Relaxed structures: YZrAs

One point defect at a time was put into YZrAs: As-on-Y antisite; Zr vacancy; Y interstitial. The perfect cell has 30 atoms. Its lattice was held, and the atoms relaxed.

YZrAs (I4/mmm), relaxed in PBEsol:
{"group": "I4/mmm", "cell": {"a": 4.034, "c": 15.737}, "sites": [["As", "4e", 0, 0, 0.3677], ["Y", "4e", 0, 0, 0.1781], ["Zr", "4c", 0, 0.5, 0]]}

A neutral As-on-Y antisite in YZrAs (I4/mmm), 30-atom cell, relaxed in r2SCAN:
{"group": "I4", "cell": {"a": 9.121, "c": 15.959}, "sites": [["As", "2a", 0, 0, 0.033], ["As", "2a", 0, 0, 0.5265], ["As", "2a", 0, 0, 0.7751], ["As", "8c", 0.1006, 0.3015, 0.2693], ["As", "8c", 0.1042, 0.317, 0.5316], ["Y", "2a", 0, 0, 0.2247], ["Y", "8c", 0.1005, 0.299, 0.7228], ["Y", "8c", 0.1032, 0.2953, 0.08], ["Zr", "4b", 0, 0.5, 0.4017], ["Zr", "8c", 0.0996, 0.7981, 0.9022], ["Zr", "8c", 0.1016, 0.8002, 0.4034]]}

A neutral As-on-Y antisite in YZrAs (I4/mmm), 30-atom cell, relaxed in PBEsol:
{"group": "I4", "cell": {"a": 9.019, "c": 15.737}, "sites": [["As", "2a", 0, 0, 0.2339], ["As", "2a", 0, 0, 0.7338], ["As", "2a", 0, 0, 0.9749], ["As", "8c", 0.0998, 0.3012, 0.4693], ["As", "8c", 0.1029, 0.3139, 0.7312], ["Y", "2a", 0, 0, 0.4246], ["Y", "8c", 0.1002, 0.2973, 0.9221], ["Y", "8c", 0.1027, 0.2967, 0.2798], ["Zr", "4b", 0, 0.5, 0.1009], ["Zr", "8c", 0.1, 0.799, 0.1023], ["Zr", "8c", 0.1019, 0.8003, 0.603]]}

A neutral Zr vacancy in YZrAs (I4/mmm), 30-atom cell, relaxed in r2SCAN:
{"group": "C2/m", "cell": {"a": 12.9, "b": 15.959, "c": 9.121, "beta": 135.0}, "sites": [["As", "4g", 0, 0.1292, 0], ["As", "8j", 0.1024, 0.3633, 0.3949], ["As", "8j", 0.2034, 0.13, 0.8097], ["Y", "4g", 0, 0.3219, 0], ["Y", "8j", 0.1009, 0.1759, 0.4029], ["Y", "8j", 0.1951, 0.322, 0.79], ["Zr", "2c", 0, 0, 0.5], ["Zr", "4i", 0.0899, 0.5, 0.8537], ["Zr", "4i", 0.096, 0, 0.8988], ["Zr", "4i", 0.1897, 0.5, 0.2779], ["Zr", "4i", 0.2322, 0, 0.3271]]}

A neutral Zr vacancy in YZrAs (I4/mmm), 30-atom cell, relaxed in PBEsol:
{"group": "C2/m", "cell": {"a": 12.755, "b": 15.737, "c": 9.019, "beta": 135.0}, "sites": [["As", "4h", 0, 0.3707, 0.5], ["As", "8j", 0.1022, 0.1359, 0.8949], ["As", "8j", 0.2035, 0.3703, 0.3098], ["Y", "4h", 0, 0.1783, 0.5], ["Y", "8j", 0.1009, 0.3238, 0.9028], ["Y", "8j", 0.1956, 0.1784, 0.2908], ["Zr", "2b", 0, 0.5, 0], ["Zr", "4i", 0.0927, 0, 0.3568], ["Zr", "4i", 0.0939, 0.5, 0.3967], ["Zr", "4i", 0.19, 0, 0.7791], ["Zr", "4i", 0.2303, 0.5, 0.8235]]}

A neutral Y interstitial in YZrAs (I4/mmm), 30-atom cell, relaxed in r2SCAN:
{"group": "I-4", "cell": {"a": 9.121, "c": 15.959}, "sites": [["As", "4f", 0, 0.5, 0.121], ["As", "8g", 0.0867, 0.8049, 0.8782], ["As", "8g", 0.0984, 0.797, 0.6202], ["Y", "2b", 0, 0, 0.5], ["Y", "4f", 0, 0.5, 0.5718], ["Y", "8g", 0.0982, 0.7977, 0.0711], ["Y", "8g", 0.1244, 0.767, 0.4199], ["Zr", "4e", 0, 0, 0.2568], ["Zr", "8g", 0.0923, 0.2974, 0.2509], ["Zr", "8g", 0.1095, 0.3048, 0.7507]]}

A neutral Y interstitial in YZrAs (I4/mmm), 30-atom cell, relaxed in PBEsol:
{"group": "I-4", "cell": {"a": 9.019, "c": 15.737}, "sites": [["As", "4e", 0, 0, 0.129], ["As", "8g", 0.0857, 0.3052, 0.6283], ["As", "8g", 0.099, 0.2965, 0.3699], ["Y", "2c", 0, 0.5, 0.25], ["Y", "4e", 0, 0, 0.3219], ["Y", "8g", 0.0977, 0.297, 0.8212], ["Y", "8g", 0.1245, 0.2677, 0.1699], ["Zr", "4f", 0, 0.5, 0.0069], ["Zr", "8g", 0.0927, 0.7975, 0.0006], ["Zr", "8g", 0.1092, 0.8047, 0.5004]]}
